Relaxed structures from a DFT study of the etch step (*Ge)GeCl3 + H(g) → *Ge• + GeHCl3(g) (H• breaking the last Ge-Ge back bond; once the site has reacted with 2 Cl2) on Ge(100)-(2×1), with one Cl on each dimer atom

They can include metastable forms and reference structures, such as a clean host or a free molecule. Learned potentials proposed many of the starting structures, and made any amorphous part.

A slab (Cl12Ge56H17, net moment 1 μB), relaxed in r2SCAN+rVV10 with the first 32 atoms held:
85
Lattice="11.3135 0 0 0 11.3135 0 0 0 27.5" pbc="T T F"
H 3.676 0.848 6.005
H 9.331 0.846 6
H 4.809 1.98 6.005
H 10.467 1.982 6
H 0.846 3.674 6
H 6.505 3.676 6.005
H 1.982 4.811 6
H 7.637 4.809 6.005
H 3.674 6.503 6
H 9.333 6.505 6.005
H 4.811 7.639 6
H 10.465 7.637 6.005
H 0.848 9.333 6.005
H 6.503 9.331 6
H 1.98 10.465 6.005
H 7.639 10.467 6
Ge 2.828 0 6.937
Ge 8.485 0 6.937
Ge 0 2.828 6.937
Ge 5.657 2.828 6.937
Ge 2.828 5.657 6.937
Ge 8.485 5.657 6.937
Ge 0 8.485 6.937
Ge 5.657 8.485 6.937
Ge 1.414 1.414 8.351
Ge 7.071 1.414 8.351
Ge 4.243 4.243 8.351
Ge 9.899 4.243 8.351
Ge 1.414 7.071 8.351
Ge 7.071 7.071 8.351
Ge 4.243 9.899 8.351
Ge 9.899 9.899 8.351
Ge 2.817 2.829 9.745
Ge 11.259 5.668 9.745
Ge 11.308 0.02 9.752
Ge 8.509 2.822 9.765
Ge 5.651 5.683 9.76
Ge 2.884 8.457 9.756
Ge 8.461 8.482 9.753
Ge 5.677 11.295 9.788
Ge 4.281 1.468 11.147
Ge 1.314 4.199 11.112
Ge 7.119 4.304 11.12
Ge 1.472 9.92 11.062
Ge 9.889 1.399 11.228
Ge 9.851 7.086 11.171
Ge 7.048 9.811 11.245
Ge 4.287 7.071 11.265
Ge 0.038 8.531 12.417
Ge 5.741 2.919 12.523
Ge 2.705 5.627 12.459
Ge 2.89 11.304 12.481
Ge 8.492 11.23 12.613
Ge 11.305 2.812 12.679
Ge 8.437 5.677 12.652
Ge 5.711 8.426 12.85
Ge 4.033 4.147 13.839
Ge 7.017 1.352 13.912
Ge 1.379 7.112 13.872
Ge 1.474 1.322 13.97
Ge 10.049 9.891 13.967
Ge 9.896 4.316 14.055
Ge 4.219 9.95 14.078
Ge 7.226 7.062 14.371
Ge 3.305 2.288 15.225
Ge 2.316 8.935 15.198
Ge 5.128 0.573 15.281
Ge 8.365 2.823 15.258
Cl 4.195 5.852 15.268
Ge 10.939 6.178 15.27
Ge 9.284 8.066 15.338
Ge 0.625 10.772 15.262
Cl 6.59 3.682 16.233
Cl 9.427 1.816 16.816
Ge 6.533 6.537 16.782
Cl 6.133 8.671 17.02
Cl 2.911 2.96 17.214
Cl 0.428 5.555 17.158
Cl 2.673 8.366 17.232
Cl 9.444 9.064 17.251
Cl 0.701 11.311 17.348
Cl 5.628 0.441 17.364
Cl 8.444 5.999 17.693
Cl 5.21 5.772 18.309
H 4.696 6.311 20.983

A slab (Cl9Ge55H16, net moment 1 μB), relaxed in r2SCAN+rVV10 with the first 32 atoms held:
80
Lattice="11.3135 0 0 0 11.3135 0 0 0 27.5" pbc="T T F"
H 3.676 0.848 6.005
H 9.331 0.846 6
H 4.809 1.98 6.005
H 10.467 1.982 6
H 0.846 3.674 6
H 6.505 3.676 6.005
H 1.982 4.811 6
H 7.637 4.809 6.005
H 3.674 6.503 6
H 9.333 6.505 6.005
H 4.811 7.639 6
H 10.465 7.637 6.005
H 0.848 9.333 6.005
H 6.503 9.331 6
H 1.98 10.465 6.005
H 7.639 10.467 6
Ge 2.828 0 6.937
Ge 8.485 0 6.937
Ge 0 2.828 6.937
Ge 5.657 2.828 6.937
Ge 2.828 5.657 6.937
Ge 8.485 5.657 6.937
Ge 0 8.485 6.937
Ge 5.657 8.485 6.937
Ge 1.414 1.414 8.351
Ge 7.071 1.414 8.351
Ge 4.243 4.243 8.351
Ge 9.899 4.243 8.351
Ge 1.414 7.071 8.351
Ge 7.071 7.071 8.351
Ge 4.243 9.899 8.351
Ge 9.899 9.899 8.351
Ge 2.827 2.833 9.747
Ge 11.308 5.645 9.744
Ge 5.67 0.006 9.779
Ge 11.298 0.013 9.761
Ge 8.511 2.798 9.761
Ge 5.634 5.678 9.754
Ge 2.849 8.464 9.761
Ge 8.469 8.5 9.755
Ge 7.092 4.261 11.08
Ge 9.892 7.077 11.114
Ge 1.421 9.9 11.104
Ge 4.263 1.466 11.161
Ge 1.375 4.201 11.162
Ge 4.244 7.067 11.244
Ge 7.08 9.895 11.226
Ge 9.897 1.392 11.254
Ge 2.839 0.001 12.486
Ge 5.708 2.926 12.545
Ge 8.465 5.654 12.495
Ge 11.304 8.497 12.488
Ge 2.736 5.627 12.582
Ge 0.032 2.791 12.681
Ge 5.705 8.464 12.683
Ge 8.488 11.282 12.714
Ge 9.9 4.313 13.947
Ge 7 1.456 14.009
Ge 4.096 4.159 13.972
Ge 7.106 6.966 14.045
Ge 1.348 7.091 13.968
Ge 4.226 9.941 13.972
Ge 1.447 1.279 14.058
Ge 9.961 9.812 14.08
Ge 2.401 8.904 15.198
Ge 5.134 0.5 15.274
Ge 3.312 2.244 15.296
Ge 8.443 2.928 15.305
Ge 10.808 6.158 15.268
Ge 8.995 7.907 15.286
Ge 0.607 10.651 15.323
Cl 4.671 5.68 15.464
Cl 9.697 1.658 16.512
Cl 7.376 4.161 16.713
Cl 2.994 8.35 17.19
Cl 5.715 0.01 17.285
Cl 2.855 2.831 17.306
Cl 0.036 5.556 17.259
Cl 8.517 8.435 17.317
Cl 0.47 10.867 17.465
